Relaxed crystal structures

NaTlTe2 (I-42d), relaxed in r2SCAN+rVV10:
{"group": "I-42d", "cell": {"a": 7.294, "c": 11.651}, "sites": [["Na", "4a", 0, 0, 0], ["Tl", "4b", 0, 0, 0.5], ["Te", "8d", 0.2753, 0.25, 0.125]]}

RbGaTe2 (C2/c), relaxed in r2SCAN+rVV10:
{"group": "C2/c", "cell": {"a": 8.463, "b": 12.039, "c": 6.744, "beta": 119.4}, "sites": [["Rb", "4e", 0, 0.3728, 0.25], ["Ga", "4e", 0, 0.9956, 0.25], ["Te", "8f", 0.1928, 0.1202, 0.1263]]}
